Relaxed structures from a DFT study of these cases:
- (2,4-dimethylpentadienyl)(ethylcyclopentadienyl)ruthenium adsorbed on a full inhibitor layer of butanethiol (bound by BuSH → C4H9S* + ½ H2; 5.6 per nm²) on bare TiN(100)
- the reaction Ru(EtCp)(dmpd) → Ru(dmpd)* + EtCp* (Ru(EtCp)(dmpd) = (2,4-dimethylpentadienyl)(ethylcyclopentadienyl)ruthenium) at a full inhibitor layer of butanethiol (bound by BuSH → C4H9S* + ½ H2; 5.6 per nm²) on bare TiN(100)
- the reaction Ru(EtCp)(dmpd) → Ru(EtCp)* + dmpd* (Ru(EtCp)(dmpd) = (2,4-dimethylpentadienyl)(ethylcyclopentadienyl)ruthenium) at a full inhibitor layer of butanethiol (bound by BuSH → C4H9S* + ½ H2; 5.6 per nm²) on bare TiN(100)
- the reaction [C4H9S]* + Ru(EtCp)(dmpd) → dmpd* + [C4H9S]Ru(EtCp) (Ru(EtCp)(dmpd) = (2,4-dimethylpentadienyl)(ethylcyclopentadienyl)ruthenium) at a full inhibitor layer of butanethiol (bound by BuSH → C4H9S* + ½ H2; 5.6 per nm²) on bare TiN(100)
- (2,4-dimethylpentadienyl)(ethylcyclopentadienyl)ruthenium adsorbed on a full inhibitor layer of butanethiol (bound by BuSH → C4H9S* + ½ H2; 5.6 per nm²), less one molecule per cell, on bare TiN(100)
- the reaction [C4H9S]* + Ru(EtCp)(dmpd) → dmpd* + [C4H9S]Ru(EtCp) (Ru(EtCp)(dmpd) = (2,4-dimethylpentadienyl)(ethylcyclopentadienyl)ruthenium) at a full inhibitor layer of butanethiol (bound by BuSH → C4H9S* + ½ H2; 5.6 per nm²), less one molecule per cell, on bare TiN(100)
- the reaction Ru(EtCp)(dmpd) → Ru(dmpd)* + EtCp* (Ru(EtCp)(dmpd) = (2,4-dimethylpentadienyl)(ethylcyclopentadienyl)ruthenium) at a full inhibitor layer of butanethiol (bound by BuSH → C4H9S* + ½ H2; 5.6 per nm²), less one molecule per cell, on bare TiN(100)
- the reaction Ru(EtCp)(dmpd) → Ru(EtCp)* + dmpd* (Ru(EtCp)(dmpd) = (2,4-dimethylpentadienyl)(ethylcyclopentadienyl)ruthenium) at a full inhibitor layer of butanethiol (bound by BuSH → C4H9S* + ½ H2; 5.6 per nm²), less one molecule per cell, on bare TiN(100)

They can include metastable forms and reference structures, such as a clean host or a free molecule. Learned potentials proposed many of the starting structures, and made any amorphous part.

A slab (C50H101N80RuS9Ti80), relaxed in r2SCAN+rVV10 with the first 80 atoms held:
321
Lattice="13.3585 0 0 0 13.3585 0 0 0 32.5" pbc="T T F"
N 0 0 6
N 6.679 0 6
Ti 4.676 0.668 6
Ti 11.355 0.668 6
N 2.672 1.336 6
N 9.351 1.336 6
Ti 0.668 2.004 6
Ti 7.347 2.004 6
N 5.343 2.672 6
N 12.023 2.672 6
Ti 3.34 3.34 6
Ti 10.019 3.34 6
N 1.336 4.008 6
N 8.015 4.008 6
Ti 6.011 4.676 6
Ti 12.691 4.676 6
N 4.008 5.343 6
N 10.687 5.343 6
Ti 2.004 6.011 6
Ti 8.683 6.011 6
N 0 6.679 6
N 6.679 6.679 6
Ti 4.676 7.347 6
Ti 11.355 7.347 6
N 2.672 8.015 6
N 9.351 8.015 6
Ti 0.668 8.683 6
Ti 7.347 8.683 6
N 5.343 9.351 6
N 12.023 9.351 6
Ti 3.34 10.019 6
Ti 10.019 10.019 6
N 1.336 10.687 6
N 8.015 10.687 6
Ti 6.011 11.355 6
Ti 12.691 11.355 6
N 4.008 12.023 6
N 10.687 12.023 6
Ti 2.004 12.691 6
Ti 8.683 12.691 6
Ti 0 0 8.112
Ti 6.679 0 8.112
N 4.676 0.668 8.112
N 11.355 0.668 8.112
Ti 2.672 1.336 8.112
Ti 9.351 1.336 8.112
N 0.668 2.004 8.112
N 7.347 2.004 8.112
Ti 5.343 2.672 8.112
Ti 12.023 2.672 8.112
N 3.34 3.34 8.112
N 10.019 3.34 8.112
Ti 1.336 4.008 8.112
Ti 8.015 4.008 8.112
N 6.011 4.676 8.112
N 12.691 4.676 8.112
Ti 4.008 5.343 8.112
Ti 10.687 5.343 8.112
N 2.004 6.011 8.112
N 8.683 6.011 8.112
Ti 0 6.679 8.112
Ti 6.679 6.679 8.112
N 4.676 7.347 8.112
N 11.355 7.347 8.112
Ti 2.672 8.015 8.112
Ti 9.351 8.015 8.112
N 0.668 8.683 8.112
N 7.347 8.683 8.112
Ti 5.343 9.351 8.112
Ti 12.023 9.351 8.112
N 3.34 10.019 8.112
N 10.019 10.019 8.112
Ti 1.336 10.687 8.112
Ti 8.015 10.687 8.112
N 6.011 11.355 8.112
N 12.691 11.355 8.112
Ti 4.008 12.023 8.112
Ti 10.687 12.023 8.112
N 2.004 12.691 8.112
N 8.683 12.691 8.112
Ti 4.695 0.655 10.212
Ti 11.374 0.672 10.217
N 2.678 1.336 10.234
Ti 0.652 1.997 10.209
Ti 7.363 2.022 10.241
Ti 10.023 3.321 10.247
Ti 5.996 4.662 10.244
Ti 12.7 4.686 10.221
N 10.681 5.347 10.239
Ti 1.981 6.004 10.239
Ti 8.664 6.025 10.21
Ti 4.682 7.335 10.239
Ti 11.338 7.373 10.22
Ti 0.678 8.689 10.223
Ti 7.329 8.678 10.236
Ti 3.331 10 10.231
Ti 10.024 10.033 10.22
Ti 12.676 11.344 10.23
Ti 6.027 11.357 10.222
Ti 2.018 12.666 10.202
Ti 8.674 12.699 10.244
N 6.686 0.012 10.268
N 9.361 1.331 10.279
N 5.342 2.667 10.273
N 12.026 2.68 10.26
Ti 3.339 3.361 10.255
N 1.329 4.001 10.274
N 8.016 4.015 10.277
N 3.993 5.346 10.282
N 6.671 6.669 10.273
N 13.344 6.692 10.265
N 2.673 7.998 10.273
N 9.337 8.032 10.262
N 5.335 9.352 10.269
N 12.024 9.351 10.264
N 1.331 10.685 10.263
N 8.019 10.684 10.269
N 4.019 12.005 10.256
N 10.683 12.036 10.268
N 0.011 13.342 10.261
N 4.623 0.62 12.246
N 11.445 0.694 12.246
Ti 2.692 1.334 12.213
N 0.713 1.936 12.242
Ti 10.678 5.349 12.222
N 8.725 6.056 12.239
N 2.078 12.698 12.221
N 7.421 2.038 12.297
N 5.94 4.641 12.309
N 12.65 4.745 12.285
N 1.908 5.981 12.296
N 11.277 7.341 12.279
N 4.724 7.371 12.274
N 0.718 8.709 12.262
N 7.276 8.653 12.295
N 3.273 9.979 12.291
N 10.075 10.058 12.254
N 12.63 11.329 12.296
N 6.071 11.385 12.256
N 8.619 12.667 12.298
Ti 6.668 0.04 12.369
Ti 9.39 1.334 12.388
Ti 5.347 2.666 12.386
Ti 12.061 2.667 12.374
N 3.325 3.327 12.443
N 10.037 3.347 12.422
Ti 1.276 3.999 12.365
Ti 8.024 4.025 12.392
Ti 3.971 5.336 12.4
Ti 6.692 6.645 12.379
Ti 13.324 6.724 12.366
Ti 2.684 7.981 12.372
Ti 9.327 8.059 12.368
Ti 12.031 9.339 12.375
Ti 5.335 9.366 12.378
Ti 1.332 10.706 12.369
Ti 8.025 10.68 12.374
Ti 4.031 11.979 12.356
Ti 10.683 12.053 12.378
Ti 0.035 13.318 12.365
S 10.291 0.11 14.495
S 6.059 1.466 14.529
S 13.305 3.003 14.53
S 7.673 5.417 14.541
S 3.582 6.704 14.534
S 12.921 8.17 14.545
S 8.922 9.487 14.513
S 4.923 10.784 14.514
S 0.98 12.166 14.486
H 3.913 0.391 14.715
H 12.026 4.992 14.924
H 1.371 5.938 15.134
H 8.081 12.704 15.113
H 10.386 3.205 15.22
H 5.526 4.572 15.223
H 10.717 7.442 15.246
H 6.743 8.683 15.182
H 2.746 9.952 15.162
H 12.154 11.457 15.229
C 4.578 0.909 15.42
H 3.552 2.804 15.388
C 12.294 4.125 15.54
C 6.477 4.74 15.738
C 2.323 6.03 15.668
C 7.698 8.842 15.695
C 3.698 10.111 15.681
C 13.121 11.616 15.718
C 9.015 12.901 15.652
C 11.676 7.604 15.751
H 2.644 5.025 15.956
H 8.059 7.862 16.018
H 4.065 9.129 15.99
H 4.898 0.151 16.139
H 1.925 1.053 16.071
C 3.833 2.034 16.121
C 11.047 3.422 16.066
H 6.852 3.763 16.053
H 12.017 6.643 16.136
H 0.103 10.648 16.093
H 9.352 11.949 16.069
H 8.462 1.517 16.269
H 12.674 0.238 16.418
H 12.924 4.486 16.358
H 11.337 2.448 16.475
H 11.108 9.525 16.539
H 7.104 10.73 16.529
H 3.041 11.96 16.546
H 5.913 6.631 16.589
H 1.818 7.909 16.564
C 8.806 0.587 16.735
C 2.582 1.51 16.818
H 4.497 2.519 16.845
H 10.094 5.231 16.767
C 13.008 12.64 16.838
H 1.511 3.379 16.891
C 6.285 5.66 16.934
C 2.177 6.927 16.891
C 11.522 8.581 16.908
C 7.53 9.784 16.879
C 3.52 11.034 16.878
C 10.286 4.214 17.129
H 9.767 0.812 17.213
H 9.3 3.754 17.258
H 3.166 7.084 17.336
H 12.515 8.807 17.316
H 8.516 10.017 17.297
H 4.507 11.31 17.269
H 0.643 12.817 17.263
H 6.863 13.232 17.317
H 7.255 5.84 17.414
H 2.872 0.709 17.508
H 4.335 4.93 17.476
H 0.236 6.245 17.511
H 11.065 12.018 17.525
C 1.821 2.585 17.573
H 9.644 7.803 17.619
H 5.659 8.968 17.561
H 1.706 10.14 17.617
C 7.808 0.155 17.799
C 1.234 6.361 17.947
C 12.061 12.197 17.946
H 0.914 2.18 18.033
C 5.312 5.073 17.952
C 10.642 8.018 18.019
C 6.649 9.195 17.975
C 2.701 10.4 17.997
H 5.655 4.071 18.237
H 1.564 5.356 18.231
H 7.159 2.148 18.32
H 11.051 7.056 18.347
H 7.066 8.237 18.302
H 3.168 9.455 18.297
H 12.398 11.235 18.35
H 8.176 12.611 18.3
H 2.436 3.027 18.362
H 11.984 4.713 18.411
C 10.996 4.249 18.477
H 11.644 0.834 18.682
C 7.563 1.259 18.816
H 11.139 3.235 18.862
H 0.792 8.241 18.941
H 10.14 9.931 18.919
H 6.096 11.092 18.872
H 2.067 12.247 18.945
H 4.819 6.937 18.95
C 11.974 13.224 19.067
H 10.42 4.807 19.218
C 5.157 5.928 19.202
C 1.144 7.237 19.19
C 10.532 8.955 19.215
C 6.505 10.124 19.174
C 2.569 11.312 19.209
H 8.498 1.557 19.302
H 12.95 0.016 19.535
H 4.761 2.255 19.48
H 3.791 0.732 19.587
H 6.859 0.964 19.597
H 7.477 10.311 19.641
H 3.554 11.57 19.61
H 6.109 6.022 19.733
H 2.123 7.341 19.666
H 11.513 9.122 19.669
H 11.272 12.916 19.846
H 4.436 5.489 19.896
H 0.457 6.814 19.926
H 5.845 9.701 19.934
H 9.873 8.548 19.984
H 1.993 10.839 20.008
C 4.147 1.62 20.104
H 6.055 3.197 20.356
H 1.149 2.188 20.548
H 1.803 0.585 20.863
C 3.235 2.167 21.057
H 6.146 12.257 21.074
C 1.837 1.626 21.188
C 6.089 3.076 21.429
H 7.086 3.22 21.84
C 3.669 3.137 22.012
C 5.796 12.705 21.99
Ru 4.938 1.364 22.092
H 3.632 12.11 22.077
H 1.469 1.683 22.215
C 5.023 3.515 22.269
C 4.466 12.635 22.521
H 7.615 0.37 22.77
H 2.937 3.438 22.756
C 6.576 0.11 22.9
H 5.328 5.353 23.324
C 5.311 4.279 23.533
C 4.43 13.346 23.764
H 6.292 4.009 23.925
C 5.745 0.505 23.989
H 2.344 13.268 24.104
H 4.564 4.096 24.308
C 3.256 0.055 24.69
H 6.061 1.092 24.837
H 3.079 2.204 24.821
H 3.309 12.563 25.381
C 3.158 1.346 25.491
H 2.285 1.335 26.144
H 4.039 1.495 26.118

A slab (C50H101N80RuS9Ti80), relaxed in r2SCAN+rVV10 with the first 80 atoms held:
321
Lattice="13.3585 0 0 0 13.3585 0 0 0 32.5" pbc="T T F"
N 0 0 6
N 6.679 0 6
Ti 4.676 0.668 6
Ti 11.355 0.668 6
N 2.672 1.336 6
N 9.351 1.336 6
Ti 0.668 2.004 6
Ti 7.347 2.004 6
N 5.343 2.672 6
N 12.023 2.672 6
Ti 3.34 3.34 6
Ti 10.019 3.34 6
N 1.336 4.008 6
N 8.015 4.008 6
Ti 6.011 4.676 6
Ti 12.691 4.676 6
N 4.008 5.343 6
N 10.687 5.343 6
Ti 2.004 6.011 6
Ti 8.683 6.011 6
N 0 6.679 6
N 6.679 6.679 6
Ti 4.676 7.347 6
Ti 11.355 7.347 6
N 2.672 8.015 6
N 9.351 8.015 6
Ti 0.668 8.683 6
Ti 7.347 8.683 6
N 5.343 9.351 6
N 12.023 9.351 6
Ti 3.34 10.019 6
Ti 10.019 10.019 6
N 1.336 10.687 6
N 8.015 10.687 6
Ti 6.011 11.355 6
Ti 12.691 11.355 6
N 4.008 12.023 6
N 10.687 12.023 6
Ti 2.004 12.691 6
Ti 8.683 12.691 6
Ti 0 0 8.112
Ti 6.679 0 8.112
N 4.676 0.668 8.112
N 11.355 0.668 8.112
Ti 2.672 1.336 8.112
Ti 9.351 1.336 8.112
N 0.668 2.004 8.112
N 7.347 2.004 8.112
Ti 5.343 2.672 8.112
Ti 12.023 2.672 8.112
N 3.34 3.34 8.112
N 10.019 3.34 8.112
Ti 1.336 4.008 8.112
Ti 8.015 4.008 8.112
N 6.011 4.676 8.112
N 12.691 4.676 8.112
Ti 4.008 5.343 8.112
Ti 10.687 5.343 8.112
N 2.004 6.011 8.112
N 8.683 6.011 8.112
Ti 0 6.679 8.112
Ti 6.679 6.679 8.112
N 4.676 7.347 8.112
N 11.355 7.347 8.112
Ti 2.672 8.015 8.112
Ti 9.351 8.015 8.112
N 0.668 8.683 8.112
N 7.347 8.683 8.112
Ti 5.343 9.351 8.112
Ti 12.023 9.351 8.112
N 3.34 10.019 8.112
N 10.019 10.019 8.112
Ti 1.336 10.687 8.112
Ti 8.015 10.687 8.112
N 6.011 11.355 8.112
N 12.691 11.355 8.112
Ti 4.008 12.023 8.112
Ti 10.687 12.023 8.112
N 2.004 12.691 8.112
N 8.683 12.691 8.112
Ti 4.695 0.655 10.211
Ti 11.374 0.671 10.219
N 2.678 1.336 10.233
Ti 0.653 1.997 10.208
Ti 7.363 2.022 10.241
Ti 10.022 3.321 10.246
Ti 5.997 4.661 10.244
Ti 12.7 4.686 10.221
N 10.681 5.347 10.24
Ti 1.981 6.004 10.24
Ti 8.665 6.025 10.211
Ti 4.682 7.335 10.239
Ti 11.338 7.373 10.221
Ti 0.678 8.689 10.223
Ti 7.329 8.678 10.236
Ti 3.332 10 10.23
Ti 10.024 10.034 10.223
Ti 12.676 11.344 10.23
Ti 6.029 11.357 10.222
Ti 2.018 12.666 10.201
Ti 8.675 12.699 10.245
N 6.686 0.012 10.268
N 9.361 1.331 10.28
N 5.342 2.666 10.273
N 12.026 2.68 10.261
Ti 3.339 3.361 10.255
N 1.329 4.001 10.274
N 8.016 4.015 10.277
N 3.993 5.346 10.281
N 6.672 6.668 10.273
N 13.344 6.693 10.266
N 2.673 7.998 10.273
N 9.338 8.032 10.262
N 5.336 9.352 10.269
N 12.024 9.351 10.265
N 1.331 10.686 10.264
N 8.02 10.683 10.27
N 4.019 12.004 10.256
N 10.683 12.037 10.269
N 0.012 13.341 10.26
N 4.623 0.619 12.244
N 11.444 0.695 12.249
Ti 2.692 1.333 12.213
N 0.712 1.934 12.24
Ti 10.678 5.348 12.223
N 8.725 6.054 12.242
N 2.079 12.698 12.22
N 7.42 2.038 12.297
N 5.94 4.64 12.307
N 12.651 4.744 12.283
N 1.908 5.981 12.297
N 11.279 7.341 12.282
N 4.725 7.371 12.274
N 0.718 8.71 12.26
N 7.276 8.652 12.292
N 3.274 9.98 12.291
N 10.075 10.058 12.259
N 12.631 11.33 12.297
N 6.072 11.385 12.255
N 8.621 12.667 12.298
Ti 6.667 0.038 12.369
Ti 9.389 1.335 12.391
Ti 5.347 2.664 12.384
Ti 12.059 2.667 12.372
N 3.324 3.327 12.443
N 10.037 3.347 12.425
Ti 1.277 3.997 12.368
Ti 8.023 4.024 12.393
Ti 3.97 5.336 12.4
Ti 6.692 6.645 12.378
Ti 13.325 6.725 12.365
Ti 2.684 7.982 12.372
Ti 9.329 8.057 12.37
Ti 12.031 9.341 12.378
Ti 5.336 9.367 12.378
Ti 1.332 10.707 12.37
Ti 8.026 10.678 12.374
Ti 4.032 11.979 12.355
Ti 10.684 12.057 12.38
Ti 0.036 13.319 12.365
S 10.278 0.113 14.507
S 6.055 1.462 14.526
S 13.319 3.011 14.524
S 7.658 5.402 14.545
S 3.585 6.709 14.534
S 12.93 8.191 14.549
S 8.914 9.46 14.516
S 4.926 10.787 14.512
S 0.981 12.179 14.486
H 3.905 0.394 14.711
H 12.013 4.991 14.868
H 1.376 5.958 15.145
H 8.084 12.625 15.055
H 5.487 4.592 15.197
H 6.736 8.631 15.162
H 2.747 9.956 15.154
H 12.154 11.479 15.23
H 10.731 7.469 15.269
C 4.574 0.909 15.416
H 3.545 2.803 15.39
H 10.473 3.15 15.532
C 12.366 4.185 15.525
C 8.997 12.838 15.623
C 6.439 4.73 15.721
C 2.331 6.037 15.675
C 7.685 8.797 15.684
C 3.698 10.114 15.675
C 13.119 11.642 15.721
C 11.693 7.635 15.769
H 6.788 3.739 16.02
H 2.645 5.027 15.954
H 8.052 7.818 16.003
H 4.063 9.131 15.983
H 9.356 11.884 16.017
H 4.891 0.149 16.134
H 1.929 1.047 16.088
C 3.833 2.035 16.121
H 0.1 10.677 16.105
H 13.056 4.636 16.245
H 12.038 6.678 16.157
H 8.343 1.403 16.297
C 11.204 3.528 16.257
H 12.673 0.271 16.402
H 11.138 9.567 16.538
H 7.058 10.67 16.522
H 3.043 11.963 16.542
H 5.857 6.598 16.604
H 1.855 7.917 16.583
C 8.713 0.471 16.737
H 10.125 5.344 16.67
C 2.591 1.507 16.829
H 4.502 2.52 16.839
H 11.575 2.651 16.801
C 13.002 12.676 16.831
H 1.501 3.366 16.91
C 6.262 5.635 16.929
C 2.202 6.929 16.903
C 11.541 8.623 16.918
C 7.498 9.731 16.871
C 3.517 11.034 16.873
C 10.535 4.495 17.228
H 6.799 12.966 17.178
H 9.644 0.717 17.259
H 3.197 7.072 17.342
H 12.534 8.843 17.331
H 8.48 9.98 17.291
H 4.503 11.305 17.271
H 0.636 12.853 17.262
H 8.631 3.478 17.396
H 7.243 5.835 17.378
H 2.89 0.708 17.517
H 4.354 4.847 17.54
H 0.253 6.286 17.549
H 11.056 12.056 17.508
C 1.831 2.579 17.591
H 9.654 7.857 17.619
H 5.639 8.886 17.553
H 1.697 10.14 17.594
C 7.69 13.292 17.729
H 11.299 4.902 17.902
C 12.048 12.243 17.936
C 9.428 3.848 18.045
C 5.344 5.016 17.979
C 1.261 6.374 17.968
C 10.645 8.084 18.029
C 6.627 9.123 17.965
C 2.69 10.395 17.982
H 0.937 2.166 18.068
H 5.729 4.024 18.248
H 1.573 5.36 18.239
H 8.092 12.393 18.211
H 6.881 1.852 18.305
H 7.058 8.166 18.281
H 3.152 9.447 18.279
H 2.453 3.031 18.368
H 11.049 7.131 18.388
H 12.384 11.287 18.353
H 9.806 2.997 18.618
H 11.61 0.885 18.651
C 7.298 0.959 18.78
H 8.982 4.555 18.75
H 10.128 10.018 18.876
H 6.042 10.998 18.895
H 2.051 12.235 18.944
H 4.827 6.859 19.004
H 0.878 8.257 18.981
C 11.945 13.28 19.047
C 5.213 5.863 19.237
C 1.21 7.243 19.218
C 10.515 9.049 19.201
C 6.474 10.034 19.177
C 2.552 11.297 19.201
H 8.166 1.278 19.364
H 12.918 0.083 19.519
H 6.552 0.578 19.48
H 4.671 2.152 19.529
H 7.445 10.234 19.639
H 3.535 11.55 19.608
H 3.627 0.681 19.668
H 6.184 5.992 19.724
H 2.197 7.32 19.682
H 11.487 9.226 19.669
H 11.241 12.974 19.824
H 5.829 9.585 19.936
H 4.541 5.397 19.961
H 0.523 6.831 19.961
H 9.841 8.658 19.966
H 1.972 10.816 19.994
C 4.035 1.555 20.17
H 6.03 3.027 20.377
H 1.082 2.274 20.601
H 1.648 0.652 20.981
C 3.16 2.162 21.122
H 6.163 12.198 21.223
C 1.735 1.702 21.267
C 6.066 2.915 21.452
H 7.073 3.01 21.854
H 3.562 12.018 21.973
Ru 4.832 1.277 22.148
C 3.658 3.118 22.058
C 5.718 12.637 22.102
H 1.366 1.818 22.288
C 5.034 3.422 22.298
C 4.344 12.542 22.505
H 2.952 3.47 22.807
C 6.394 0.034 23.102
H 7.438 0.309 23.083
H 5.441 5.245 23.35
C 5.374 4.172 23.557
C 4.18 13.222 23.753
H 6.346 3.855 23.938
H 2.069 13.173 23.869
C 5.459 0.389 24.115
H 4.628 4.023 24.34
C 2.916 13.273 24.554
H 2.797 2.062 24.768
H 5.682 0.967 24.999
H 2.881 12.392 25.207
C 2.758 1.171 25.399
H 1.808 1.165 25.933
H 3.554 1.255 26.141
